Relaxed structures: P-62m Pd2Si(0001) on P63/mmc NbSe2(0001)

4 cells of Pd2Si(0001) on 13 of NbSe2(0001), with [11-20] along [7-5-20]; the film is strained by −3.3% and −3.3% in the plane and +5.6% along its normal. The learned potential PET-MAD placed the film on the substrate, for up to three pairs of terminations. DFT then relaxed up to 6 Å on each side of the interface, with the rest of the substrate held and the rest of the film rigid, and the same atoms of each slab alone.

The interface (26 Nb, 96 Pd, 52 Se and 48 Si atoms), relaxed in r2SCAN+rVV10:
222
Lattice="-3.4666 12.0086 0 -8.6665 -9.0065 0 0 0 38.4" pbc="T T F"
Se -8.675 -7.005 6.871
Se -6.942 -4.002 6.871
Se -8.675 -1 6.871
Se -5.209 -1 6.871
Se -1.742 -1 6.871
Se -10.409 2.002 6.871
Se -6.942 2.002 6.871
Se -3.475 2.002 6.871
Se -8.675 5.004 6.871
Se -5.209 5.004 6.871
Se -1.742 5.004 6.871
Se -6.942 8.006 6.871
Se -3.475 8.006 6.871
Nb -6.939 -6.002 8.539
Nb -8.672 -3 8.539
Nb -5.206 -3 8.539
Nb -10.405 0.002 8.539
Nb -6.939 0.002 8.539
Nb -3.472 0.002 8.539
Nb -0.006 0.002 8.539
Nb -8.672 3.004 8.539
Nb -5.206 3.004 8.539
Nb -1.739 3.004 8.539
Nb -6.939 6.006 8.539
Nb -3.472 6.006 8.539
Nb -5.206 9.008 8.539
Se -8.672 -7 10.188
Se -6.939 -3.998 10.188
Se -8.672 -0.995 10.188
Se -5.206 -0.996 10.188
Se -1.739 -0.996 10.188
Se -10.406 2.007 10.188
Se -6.939 2.007 10.188
Se -3.472 2.007 10.188
Se -8.672 5.009 10.188
Se -5.206 5.009 10.188
Se -1.739 5.009 10.188
Se -6.939 8.011 10.188
Se -3.472 8.011 10.188
Se -6.94 -1.994 13.14
Se -6.988 3.984 13.051
Se -3.428 3.981 13.054
Se -5.207 7.07 13.062
Se -8.651 -4.986 13.154
Se -5.23 -4.961 13.163
Se -10.37 -1.99 13.16
Se -3.491 -1.977 13.157
Se -8.677 0.986 13.156
Se -5.224 0.973 13.164
Se -1.725 0.975 13.188
Se -10.447 4.012 13.181
Se -3.452 10.047 13.185
Nb -5.213 3.076 14.677
Nb -6.888 5.978 14.676
Nb -3.524 5.971 14.677
Nb -6.954 -5.996 14.802
Nb -8.614 -2.987 14.81
Nb -5.239 -2.933 14.815
Nb -10.389 0.018 14.805
Nb -6.971 -0.049 14.814
Nb -3.472 -0.007 14.808
Nb -8.685 3.005 14.765
Nb -1.723 3.013 14.767
Nb -5.209 9.035 14.77
Nb -0.007 0.01 14.883
Se -5.082 -5.005 16.371
Se -10.481 -2.099 16.377
Se -5.263 1.127 16.372
Se -6.932 4.029 16.363
Se -3.497 4.008 16.362
Se -5.195 6.995 16.357
Se -8.65 -5.034 16.494
Se -3.448 -1.951 16.505
Se -8.723 1.014 16.501
Se -1.783 1.08 16.502
Se -10.323 4.02 16.497
Se -3.506 9.941 16.499
Se -6.944 -1.994 16.579
Pd -8.109 -3.589 18.716
Pd -5.002 -2.216 18.716
Pd -7.734 -0.198 18.709
Si -5.983 1.545 18.699
Si -1.829 6.063 18.701
Si -7.83 7.403 18.697
Pd -1.716 -1.743 18.803
Si -0.021 -0.002 18.757
Pd -3.569 1.006 18.78
Pd -0.692 2.33 18.806
Pd -9.794 2.411 18.805
Pd -6.682 3.845 18.829
Pd -3.482 4.317 18.831
Pd -9.51 5.584 18.783
Pd -5.481 6.862 18.828
Pd -2.583 8.419 18.777
Si -7.827 -5.511 20.436
Si -6.947 -2.001 20.375
Si -3.481 -1.014 20.443
Si -9.547 0.511 20.435
Pd -5.963 -4.135 20.494
Pd -9.284 -1.789 20.492
Pd -5.596 -0.078 20.494
Si -2.605 2.529 20.516
Si -8.67 3.984 20.512
Si -5.214 5.005 20.541
Si -4.379 8.501 20.516
Pd -7.554 -7.838 20.618
Pd -3.239 -3.333 20.578
Pd -1.604 0.39 20.622
Pd -7.656 1.878 20.575
Pd -4.926 2.667 20.613
Pd -1.286 4.454 20.578
Pd -7.38 5.92 20.607
Pd -3.334 6.422 20.612
Pd -3.037 10.436 20.614
Pd -6.087 -6.277 22.407
Si -4.382 -4.491 22.401
Pd -7.99 -3.567 22.383
Si -10.387 -2.983 22.4
Pd -5.074 -2.122 22.377
Pd -1.74 -1.804 22.413
Pd -11.076 -0.61 22.409
Pd -7.783 -0.318 22.378
Si -0.018 -0.004 22.428
Pd -3.681 0.878 22.415
Si -6.083 1.47 22.402
Pd -9.73 2.406 22.414
Pd -0.714 2.39 22.414
Pd -6.766 3.873 22.414
Pd -3.462 4.229 22.415
Pd -5.422 6.907 22.418
Pd -7.551 -7.831 24.227
Si -7.816 -5.506 24.229
Pd -5.936 -4.112 24.228
Pd -3.217 -3.328 24.227
Si -6.95 -2.002 24.228
Pd -9.284 -1.827 24.227
Si -3.483 -1.003 24.229
Pd -5.629 -0.069 24.228
Pd -1.603 0.391 24.228
Si -9.55 0.498 24.229
Pd -7.67 1.892 24.228
Si -2.616 2.502 24.228
Pd -4.951 2.677 24.227
Si -8.683 4.003 24.228
Pd -1.296 4.435 24.228
Si -5.216 5.002 24.229
Pd -7.363 5.936 24.228
Pd -3.336 6.395 24.228
Si -4.35 8.506 24.228
Pd -3.029 10.439 24.228
Pd -6.071 -6.29 26.071
Si -4.351 -4.504 26.071
Pd -8.01 -3.601 26.071
Pd -5.037 -2.121 26.072
Pd -1.737 -1.787 26.071
Pd -7.804 -0.286 26.071
Si -0.017 -0.001 26.071
Pd -3.677 0.902 26.071
Si -6.084 1.501 26.071
Pd -9.743 2.403 26.071
Pd -0.703 2.382 26.072
Pd -6.77 3.883 26.072
Pd -3.471 4.218 26.071
Si -1.751 6.004 26.071
Pd -5.41 6.906 26.071
Pd -2.437 8.387 26.072
Si -7.815 -5.504 27.836
Si -6.95 -2 27.831
Si -3.482 -1.001 27.836
Si -9.548 0.5 27.836
Si -2.617 2.503 27.831
Si -8.684 4.004 27.831
Si -5.215 5.003 27.836
Si -4.35 8.507 27.831
Pd -7.554 -7.833 27.911
Pd -5.932 -4.113 27.912
Pd -3.221 -3.329 27.911
Pd -9.287 -1.828 27.911
Pd -5.63 -0.064 27.913
Pd -1.598 0.39 27.912
Pd -7.665 1.891 27.912
Pd -4.954 2.675 27.911
Pd -1.297 4.439 27.913
Pd -7.363 5.94 27.913
Pd -3.332 6.395 27.912
Pd -3.03 10.443 27.913
Pd -6.056 -6.283 29.731
Pd -8.023 -3.589 29.733
Pd -5.041 -2.138 29.733
Pd -1.722 -1.78 29.731
Pd -7.789 -0.279 29.731
Pd -3.69 0.914 29.733
Pd -9.757 2.415 29.733
Pd -0.708 2.365 29.733
Pd -6.774 3.866 29.733
Pd -3.456 4.224 29.731
Pd -5.423 6.918 29.733
Pd -2.441 8.369 29.733
Si -4.35 -4.504 29.807
Si -0.016 -0.001 29.807
Si -6.083 1.5 29.807
Si -1.75 6.003 29.807
Si -7.817 -5.506 31.301
Si -6.952 -2.002 31.318
Si -3.484 -1.002 31.301
Si -9.551 0.499 31.301
Si -2.619 2.502 31.318
Si -8.685 4.003 31.318
Si -5.218 5.002 31.301
Si -4.352 8.506 31.318
Pd -7.531 -7.806 31.583
Pd -5.969 -4.107 31.579
Pd -3.197 -3.303 31.583
Pd -9.264 -1.802 31.583
Pd -5.621 -0.101 31.581
Pd -1.636 0.396 31.579
Pd -7.702 1.897 31.579
Pd -4.931 2.701 31.583
Pd -1.287 4.402 31.581
Pd -7.354 5.903 31.581
Pd -3.369 6.401 31.579
Pd -3.021 10.406 31.581

The strained slab of P-62m Pd2Si(0001) alone (96 Pd and 48 Si atoms), relaxed in r2SCAN+rVV10:
144
Lattice="-3.4666 12.0086 0 -8.6665 -9.0065 0 0 0 25.92" pbc="T T F"
Si -4.355 -4.5 6.519
Si -0.022 0.003 6.519
Si -6.088 1.504 6.519
Si -1.755 6.007 6.519
Pd -6.043 -6.245 6.634
Pd -8.06 -3.584 6.638
Pd -5.034 -2.17 6.634
Pd -1.709 -1.742 6.634
Pd -7.776 -0.24 6.634
Pd -3.727 0.919 6.638
Pd -0.7 2.333 6.634
Pd -9.794 2.42 6.638
Pd -6.767 3.834 6.634
Pd -3.443 4.263 6.634
Pd -5.46 6.923 6.638
Pd -2.434 8.338 6.634
Si -7.825 -5.502 8.199
Si -6.957 -1.996 8.197
Si -3.492 -0.999 8.199
Si -9.558 0.502 8.199
Si -2.624 2.507 8.197
Si -8.691 4.008 8.197
Si -5.225 5.005 8.199
Si -4.357 8.511 8.197
Pd -7.548 -7.822 8.404
Pd -5.949 -4.106 8.4
Pd -3.215 -3.318 8.404
Pd -9.282 -1.817 8.404
Pd -5.632 -0.073 8.404
Pd -1.616 0.397 8.4
Pd -7.683 1.899 8.4
Pd -4.949 2.686 8.404
Pd -1.298 4.43 8.404
Pd -7.365 5.931 8.404
Pd -3.349 6.402 8.4
Pd -3.032 10.434 8.404
Pd -6.08 -6.288 10.23
Si -4.357 -4.5 10.212
Pd -8.006 -3.599 10.23
Pd -5.049 -2.116 10.23
Pd -1.746 -1.785 10.23
Pd -7.813 -0.284 10.23
Si -0.024 0.003 10.212
Pd -3.673 0.905 10.23
Si -6.09 1.504 10.212
Pd -9.74 2.406 10.23
Pd -0.716 2.388 10.23
Pd -6.782 3.889 10.23
Pd -3.48 4.22 10.23
Si -1.757 6.007 10.212
Pd -5.406 6.909 10.23
Pd -2.449 8.392 10.23
Pd -7.556 -7.827 12.044
Si -7.821 -5.502 12.046
Pd -5.941 -4.109 12.045
Pd -3.222 -3.324 12.044
Si -6.954 -1.998 12.045
Pd -9.289 -1.823 12.044
Si -3.488 -0.999 12.046
Pd -5.634 -0.065 12.045
Pd -1.608 0.394 12.045
Si -9.554 0.502 12.046
Pd -7.674 1.895 12.045
Si -2.621 2.505 12.045
Pd -4.955 2.68 12.044
Si -8.688 4.006 12.045
Pd -1.301 4.438 12.045
Si -5.221 5.005 12.046
Pd -7.367 5.939 12.045
Pd -3.341 6.399 12.045
Si -4.354 8.509 12.045
Pd -3.034 10.443 12.045
Pd -6.075 -6.287 13.888
Si -4.355 -4.5 13.888
Pd -8.015 -3.598 13.888
Pd -5.041 -2.117 13.888
Pd -1.742 -1.783 13.888
Pd -7.809 -0.282 13.888
Si -0.022 0.003 13.888
Pd -3.682 0.906 13.888
Si -6.088 1.504 13.888
Pd -9.748 2.407 13.888
Pd -0.708 2.386 13.888
Pd -6.775 3.887 13.888
Pd -3.475 4.221 13.888
Si -1.755 6.007 13.888
Pd -5.415 6.91 13.888
Pd -2.441 8.39 13.888
Si -6.955 -1.997 15.648
Si -2.622 2.506 15.648
Si -8.688 4.007 15.648
Si -4.355 8.511 15.648
Pd -7.559 -7.829 15.728
Si -7.82 -5.501 15.653
Pd -5.936 -4.109 15.729
Pd -3.225 -3.326 15.728
Pd -9.292 -1.825 15.728
Si -3.486 -0.998 15.653
Pd -5.635 -0.061 15.73
Pd -1.603 0.394 15.729
Si -9.553 0.503 15.653
Pd -7.67 1.895 15.729
Pd -4.959 2.678 15.728
Pd -1.301 4.442 15.73
Si -5.22 5.007 15.653
Pd -7.368 5.943 15.73
Pd -3.336 6.398 15.729
Pd -3.035 10.447 15.73
Pd -6.06 -6.28 17.548
Pd -8.028 -3.586 17.55
Pd -1.727 -1.777 17.548
Pd -7.794 -0.275 17.548
Pd -3.695 0.917 17.55
Pd -9.761 2.418 17.55
Pd -3.461 4.228 17.548
Pd -5.428 6.922 17.55
Si -4.354 -4.5 17.623
Pd -5.045 -2.135 17.55
Si -0.021 0.003 17.623
Si -6.088 1.504 17.623
Pd -0.712 2.369 17.55
Pd -6.779 3.87 17.55
Si -1.754 6.007 17.623
Pd -2.446 8.373 17.55
Si -7.822 -5.502 19.118
Si -6.957 -1.998 19.135
Si -3.489 -0.999 19.118
Si -9.555 0.502 19.118
Si -2.623 2.505 19.135
Si -8.69 4.006 19.135
Si -5.222 5.005 19.118
Si -4.357 8.509 19.135
Pd -7.535 -7.803 19.4
Pd -5.974 -4.103 19.396
Pd -3.202 -3.3 19.4
Pd -9.269 -1.798 19.4
Pd -5.625 -0.098 19.398
Pd -1.641 0.4 19.396
Pd -7.707 1.901 19.396
Pd -4.936 2.705 19.4
Pd -1.292 4.405 19.398
Pd -7.359 5.907 19.398
Pd -3.374 6.404 19.396
Pd -3.025 10.41 19.398

The interface (26 Nb, 96 Pd, 52 Se and 48 Si atoms), relaxed in r2SCAN+rVV10:
222
Lattice="-3.4666 12.0086 0 -8.6665 -9.0065 0 0 0 38.4" pbc="T T F"
Se -8.675 -7.005 6.791
Se -6.942 -4.002 6.791
Se -8.675 -1 6.791
Se -5.209 -1 6.791
Se -1.742 -1 6.791
Se -10.409 2.002 6.791
Se -6.942 2.002 6.791
Se -3.475 2.002 6.791
Se -8.675 5.004 6.791
Se -5.209 5.004 6.791
Se -1.742 5.004 6.791
Se -6.942 8.006 6.791
Se -3.475 8.006 6.791
Nb -6.939 -6.002 8.458
Nb -8.672 -3 8.458
Nb -5.206 -3 8.458
Nb -10.405 0.002 8.458
Nb -6.939 0.002 8.458
Nb -3.472 0.002 8.458
Nb -0.006 0.002 8.458
Nb -8.672 3.004 8.458
Nb -5.206 3.004 8.458
Nb -1.739 3.004 8.458
Nb -6.939 6.006 8.458
Nb -3.472 6.006 8.458
Nb -5.206 9.008 8.458
Se -8.672 -7 10.107
Se -6.939 -3.998 10.107
Se -8.672 -0.995 10.107
Se -5.206 -0.996 10.107
Se -1.739 -0.996 10.107
Se -10.406 2.007 10.107
Se -6.939 2.007 10.107
Se -3.472 2.007 10.107
Se -8.672 5.009 10.107
Se -5.206 5.009 10.107
Se -1.739 5.009 10.107
Se -6.939 8.011 10.107
Se -3.472 8.011 10.107
Se -8.665 -5.007 13.047
Se -6.947 -2.035 13.019
Se -3.483 -1.967 13.042
Se -8.708 0.987 13.008
Se -5.221 1.001 13.012
Se -3.475 4.008 13.038
Se -5.215 7.03 13.035
Se -3.506 10.073 13.049
Se -5.18 -5.005 13.054
Se -10.429 -1.991 13.05
Se -1.731 1.039 13.076
Se -10.403 4.024 13.054
Se -6.951 3.985 13.052
Nb -6.968 -0.023 14.621
Nb -8.659 -8.949 14.722
Nb -6.919 -5.987 14.688
Nb -8.674 -3.012 14.671
Nb -5.203 -2.988 14.688
Nb -10.458 0.032 14.659
Nb -3.495 0.041 14.676
Nb -8.698 2.958 14.672
Nb -5.188 2.99 14.667
Nb -1.751 3.06 14.7
Nb -6.904 5.997 14.681
Nb -3.503 5.995 14.672
Nb -5.22 9.047 14.671
Se -5.142 -4.996 16.331
Se -10.457 -1.987 16.308
Se -6.95 -2.014 16.316
Se -3.472 -1.951 16.331
Se -8.71 0.925 16.325
Se -5.276 0.984 16.302
Se -6.932 3.937 16.317
Se -5.187 7.028 16.344
Se -8.662 -4.967 16.366
Se -1.769 1.09 16.364
Se -10.339 4.03 16.369
Se -3.511 4.031 16.403
Se -3.496 10.059 16.365
Pd -7.46 -6.151 18.638
Pd -4.483 8.35 18.646
Pd -6.322 0.69 18.674
Pd -7.064 -2.158 18.806
Pd -3.146 -1.67 18.824
Pd -9.11 -0.02 18.768
Pd -2.776 2.348 18.773
Pd -8.938 3.832 18.782
Pd -4.772 4.357 18.759
Pd -2.081 5.112 18.799
Pd -8.154 6.694 18.793
Si -2.282 7.453 18.81
Pd -3.718 11.088 18.799
Si -6.695 3.034 18.861
Si -0.641 1.415 18.969
Si -5.796 6.43 19.012
Si -8.457 -4.049 19.073
Si -4.061 0.47 19.231
Si -4.958 -3.06 19.339
Si -10.145 1.942 19.471
Pd -9.48 -5.713 20.615
Pd -9.309 -2.258 20.59
Si -7.549 -0.497 20.555
Pd -11.238 0.143 20.625
Pd -2.086 0.304 20.641
Pd -8.022 1.919 20.616
Si -3.21 3.957 20.594
Pd -6.899 4.834 20.58
Si -9.321 5.448 20.55
Pd -3.863 6.374 20.606
Pd -6.556 8.092 20.636
Si -4.921 9.905 20.557
Pd -6.622 -4.235 20.655
Pd -5.182 -1.068 20.688
Pd -4.992 2.238 20.653
Pd -11.137 3.779 20.662
Pd -9.124 -0.122 22.448
Pd -8.85 3.889 22.442
Pd -8.16 6.632 22.443
Pd -7.405 -6.165 22.505
Pd -7.116 -2.115 22.456
Pd -3.068 -1.669 22.452
Pd -6.421 0.632 22.509
Pd -2.78 2.384 22.465
Pd -4.796 4.377 22.465
Pd -2.075 5.121 22.456
Pd -4.494 8.387 22.505
Pd -3.794 11.097 22.458
Si -8.424 -4.056 22.579
Si -4.959 -3.052 22.612
Si -4.082 0.451 22.573
Si -0.633 1.444 22.602
Si -10.14 1.959 22.626
Si -6.673 2.976 22.59
Si -5.82 6.462 22.571
Si -2.337 7.444 22.573
Pd -9.479 -5.65 24.322
Pd -6.506 -4.17 24.322
Pd -9.273 -2.335 24.322
Pd -5.146 -1.147 24.322
Si -7.553 -0.548 24.322
Pd -2.173 0.334 24.322
Pd -11.213 0.354 24.322
Pd -8.239 1.835 24.322
Pd -4.94 2.169 24.322
Pd -11.007 3.67 24.322
Si -3.22 3.955 24.322
Pd -6.88 4.858 24.322
Si -9.287 5.456 24.322
Pd -3.906 6.338 24.322
Pd -6.673 8.173 24.322
Si -4.953 9.959 24.322
Pd -7.406 -6.161 26.166
Si -8.419 -4.05 26.166
Si -4.952 -3.051 26.167
Pd -7.099 -2.117 26.166
Pd -3.072 -1.658 26.166
Pd -9.139 -0.157 26.166
Si -4.086 0.453 26.166
Pd -6.42 0.628 26.166
Si -0.619 1.452 26.167
Si -10.152 1.954 26.166
Pd -2.765 2.386 26.166
Si -6.686 2.953 26.167
Pd -8.832 3.887 26.166
Pd -4.806 4.346 26.166
Pd -2.087 5.131 26.166
Si -5.819 6.457 26.166
Pd -8.154 6.632 26.166
Si -2.353 7.456 26.167
Pd -4.499 8.39 26.166
Pd -3.82 11.135 26.166
Pd -9.464 -5.653 27.977
Pd -6.515 -4.155 27.978
Pd -9.283 -2.346 27.977
Pd -5.131 -1.15 27.977
Si -7.553 -0.548 27.984
Pd -2.182 0.348 27.978
Pd -11.197 0.351 27.977
Pd -8.249 1.849 27.978
Pd -4.95 2.157 27.977
Pd -11.017 3.658 27.977
Si -3.22 3.955 27.984
Pd -6.864 4.854 27.977
Si -9.286 5.456 27.984
Pd -3.915 6.352 27.978
Pd -6.683 8.162 27.977
Si -4.953 9.959 27.984
Pd -7.409 -6.158 29.795
Pd -7.097 -2.121 29.797
Pd -3.076 -1.654 29.795
Pd -9.143 -0.153 29.795
Pd -6.416 0.632 29.797
Pd -2.764 2.382 29.797
Pd -8.83 3.883 29.797
Pd -4.809 4.35 29.795
Pd -2.082 5.135 29.797
Pd -8.149 6.636 29.797
Pd -4.497 8.386 29.797
Pd -3.816 11.139 29.797
Si -8.419 -4.049 30.009
Si -4.951 -3.05 30.002
Si -4.086 0.454 30.009
Si -0.618 1.453 30.002
Si -10.152 1.956 30.009
Si -6.685 2.954 30.002
Si -5.819 6.459 30.009
Si -2.352 7.457 30.002
Pd -9.532 -5.636 31.562
Pd -6.491 -4.224 31.562
Pd -9.233 -2.29 31.559
Pd -5.199 -1.133 31.562
Pd -2.158 0.279 31.562
Pd -11.265 0.368 31.562
Pd -8.224 1.78 31.562
Pd -4.9 2.213 31.559
Pd -10.966 3.714 31.559
Pd -6.932 4.871 31.562
Pd -3.891 6.284 31.562
Pd -6.633 8.217 31.559
Si -7.551 -0.546 31.691
Si -3.218 3.957 31.691
Si -9.284 5.458 31.691
Si -4.951 9.961 31.691

The strained slab of P-62m Pd2Si(0001) alone (96 Pd and 48 Si atoms), relaxed in r2SCAN+rVV10:
144
Lattice="-3.4666 12.0086 0 -8.6665 -9.0065 0 0 0 25.92" pbc="T T F"
Pd -7.444 -6.139 6.521
Pd -7.096 -2.139 6.521
Pd -3.11 -1.636 6.521
Pd -9.177 -0.135 6.521
Pd -6.401 0.667 6.521
Pd -2.763 2.364 6.521
Pd -8.829 3.866 6.521
Pd -4.844 4.368 6.521
Pd -2.068 5.17 6.521
Pd -8.134 6.671 6.521
Pd -4.496 8.369 6.521
Pd -3.801 11.174 6.521
Si -8.424 -4.039 6.777
Si -4.957 -3.037 6.774
Si -4.091 0.464 6.777
Si -0.624 1.466 6.774
Si -10.158 1.965 6.777
Si -6.691 2.968 6.774
Si -5.824 6.468 6.777
Si -2.357 7.471 6.774
Si -7.559 -0.536 8.301
Si -3.225 3.968 8.301
Si -9.292 5.469 8.301
Si -4.959 9.972 8.301
Pd -9.49 -5.634 8.355
Pd -6.506 -4.164 8.357
Pd -9.271 -2.319 8.357
Pd -5.157 -1.131 8.355
Pd -2.173 0.339 8.357
Pd -11.224 0.37 8.355
Pd -8.24 1.841 8.357
Pd -4.937 2.185 8.357
Pd -11.004 3.686 8.357
Pd -6.89 4.874 8.355
Pd -3.907 6.344 8.357
Pd -6.671 8.189 8.357
Pd -7.406 -6.148 10.178
Pd -7.104 -2.101 10.18
Pd -3.073 -1.645 10.178
Pd -9.139 -0.144 10.178
Pd -6.425 0.636 10.18
Pd -2.771 2.402 10.18
Pd -8.837 3.903 10.18
Pd -4.806 4.359 10.178
Pd -2.092 5.14 10.18
Pd -8.158 6.641 10.18
Pd -4.504 8.406 10.18
Pd -3.825 11.144 10.18
Si -8.42 -4.038 10.296
Si -4.954 -3.039 10.295
Si -4.087 0.465 10.296
Si -0.621 1.464 10.295
Si -10.154 1.966 10.296
Si -6.688 2.965 10.295
Si -5.82 6.469 10.296
Si -2.354 7.468 10.295
Pd -9.484 -5.637 12.032
Pd -6.51 -4.157 12.032
Pd -9.277 -2.322 12.032
Pd -5.15 -1.134 12.032
Si -7.558 -0.536 12.032
Pd -2.177 0.346 12.032
Pd -11.217 0.367 12.032
Pd -8.244 1.847 12.032
Pd -4.944 2.181 12.032
Pd -11.011 3.682 12.032
Si -3.224 3.968 12.032
Pd -6.884 4.87 12.032
Si -9.291 5.469 12.032
Pd -3.91 6.351 12.032
Pd -6.678 8.186 12.032
Si -4.958 9.972 12.032
Pd -7.41 -6.149 13.876
Si -8.423 -4.038 13.876
Si -4.957 -3.039 13.877
Pd -7.103 -2.105 13.876
Pd -3.077 -1.645 13.876
Pd -9.143 -0.144 13.876
Si -4.09 0.466 13.876
Pd -6.425 0.64 13.875
Si -0.623 1.464 13.877
Si -10.156 1.967 13.876
Pd -2.77 2.399 13.876
Si -6.69 2.966 13.877
Pd -8.836 3.9 13.876
Pd -4.81 4.359 13.876
Pd -2.091 5.144 13.875
Si -5.823 6.47 13.876
Pd -8.158 6.645 13.875
Si -2.357 7.469 13.877
Pd -4.503 8.403 13.876
Pd -3.825 11.148 13.875
Pd -9.468 -5.641 15.686
Pd -6.52 -4.143 15.687
Pd -9.287 -2.333 15.687
Pd -5.135 -1.137 15.686
Si -7.557 -0.535 15.694
Pd -11.201 0.364 15.686
Pd -2.186 0.36 15.687
Pd -8.253 1.862 15.687
Pd -4.954 2.17 15.687
Pd -11.021 3.671 15.687
Si -3.224 3.968 15.694
Pd -6.868 4.867 15.686
Si -9.29 5.469 15.694
Pd -3.92 6.365 15.687
Pd -6.687 8.174 15.687
Si -4.957 9.972 15.694
Pd -7.414 -6.145 17.504
Pd -7.101 -2.109 17.507
Pd -3.08 -1.642 17.504
Pd -9.147 -0.141 17.504
Pd -6.42 0.645 17.507
Pd -2.768 2.395 17.507
Pd -8.834 3.896 17.507
Pd -4.814 4.363 17.504
Pd -2.087 5.148 17.507
Pd -8.153 6.649 17.507
Pd -4.501 8.399 17.507
Pd -3.82 11.152 17.507
Si -8.423 -4.036 17.719
Si -4.956 -3.038 17.712
Si -4.09 0.467 17.719
Si -0.622 1.465 17.712
Si -10.156 1.968 17.719
Si -6.689 2.966 17.712
Si -5.823 6.471 17.719
Si -2.356 7.47 17.712
Pd -9.536 -5.623 19.272
Pd -6.495 -4.211 19.272
Pd -9.237 -2.278 19.269
Pd -5.203 -1.12 19.272
Pd -2.162 0.292 19.272
Pd -11.27 0.381 19.272
Pd -8.229 1.793 19.272
Pd -4.904 2.226 19.269
Pd -10.97 3.727 19.269
Pd -6.936 4.884 19.272
Pd -3.895 6.296 19.272
Pd -6.637 8.23 19.269
Si -7.555 -0.534 19.4
Si -3.222 3.97 19.4
Si -9.289 5.471 19.4
Si -4.955 9.974 19.4
